Relaxed structures: Fm-3m KF(100) on Cmc21 Bi2GeO5(100)

2 cells of KF(100) on 1 of Bi2GeO5(100), with [010] along [001]; the film is strained by +3.9% and +1.5% in the plane and −0.8% along its normal. The learned potential PET-MAD placed the film on the substrate, for up to three pairs of terminations. DFT then relaxed up to 6 Å on each side of the interface, with the rest of the substrate held and the rest of the film rigid, and the same atoms of each slab alone.

The interface (12 Bi, 14 F, 6 Ge, 14 K and 30 O atoms), relaxed in r2SCAN+rVV10:
76
Lattice="5.356 0 0 0 5.4836 0 0 0 53.76" pbc="T T F"
O 4.488 0.635 6.54
O 1.809 4.865 6.537
Bi 2.648 1.027 7.431
Bi 5.326 4.469 7.426
O 0.733 0.476 8.918
O 3.412 5.013 8.916
O 1.27 3.139 9.748
O 3.947 2.351 9.75
Ge 0.226 1.696 10.037
Ge 2.904 3.795 10.035
O 0.362 1.156 11.684
O 3.04 4.335 11.682
Bi 2.695 1.226 12.682
Bi 0.017 4.258 12.682
O 4.139 0.052 13.952
O 1.461 2.69 13.982
O 4.139 2.794 13.982
O 1.461 5.431 13.952
Bi 0.017 1.516 15.252
Bi 2.695 3.968 15.252
O 3.13 1.806 16.365
O 0.452 3.678 16.365
O 1.132 0.492 17.885
Ge 2.844 1.027 17.885
Ge 0.166 4.457 17.885
O 3.81 4.992 17.885
O 3.13 1.806 19.405
O 0.452 3.678 19.405
Bi 0.017 1.516 20.518
Bi 2.695 3.968 20.518
O 4.139 0.052 21.817
O 1.461 2.69 21.788
O 4.139 2.794 21.788
O 1.461 5.431 21.817
Bi 2.695 1.226 23.087
Bi 0.017 4.258 23.087
O 0.335 1.166 24.076
O 3.006 4.315 24.057
Ge 0.215 1.697 25.726
Ge 2.903 3.818 25.722
O 3.951 2.376 26.028
O 1.265 3.148 26.015
O 3.431 5.045 26.817
O 0.759 0.501 26.853
Bi 5.296 4.425 28.183
Bi 2.61 1.081 28.537
O 1.811 4.776 29.123
O 4.519 0.571 29.18
F 2.501 1.499 30.951
K 2.6 4.107 31.436
K 5.275 1.302 31.469
F 5.231 3.954 31.591
F 5.238 1.315 34.099
K 2.562 1.359 34.064
F 2.563 4.104 34.09
K 5.244 4.065 34.109
F 2.564 1.34 36.706
K 5.242 1.34 36.706
K 2.564 4.082 36.706
F 5.242 4.082 36.706
K 2.564 1.34 39.324
F 5.242 1.34 39.324
F 2.564 4.082 39.324
K 5.242 4.082 39.324
F 2.564 1.34 41.943
K 5.242 1.34 41.943
K 2.564 4.082 41.943
F 5.242 4.082 41.943
K 2.574 1.348 44.565
F 5.242 1.341 44.577
F 2.563 4.082 44.577
K 5.252 4.09 44.565
F 2.562 1.337 47.166
K 5.242 1.34 47.186
K 2.564 4.082 47.186
F 5.24 4.079 47.166

The strained slab of Fm-3m KF(100) alone (14 F and 14 K atoms), relaxed in r2SCAN+rVV10:
28
Lattice="5.356 0 0 0 5.4836 0 0 0 28.8" pbc="T T F"
K 5.245 1.33 6.539
K 2.567 4.072 6.539
F 2.567 1.329 6.557
F 5.245 4.071 6.557
K 2.567 1.33 9.163
F 5.244 1.33 9.153
F 2.566 4.072 9.153
K 5.245 4.072 9.163
F 2.568 1.33 11.781
K 5.246 1.33 11.781
K 2.568 4.072 11.781
F 5.246 4.072 11.781
K 2.568 1.33 14.4
F 5.246 1.33 14.4
F 2.568 4.072 14.4
K 5.246 4.072 14.4
F 2.568 1.33 17.018
K 5.246 1.33 17.018
K 2.568 4.072 17.018
F 5.246 4.072 17.018
K 2.577 1.338 19.64
K 5.255 4.08 19.64
F 5.245 1.331 19.652
F 2.567 4.072 19.652
F 2.566 1.327 22.241
F 5.244 4.069 22.241
K 5.245 1.33 22.261
K 2.567 4.072 22.261
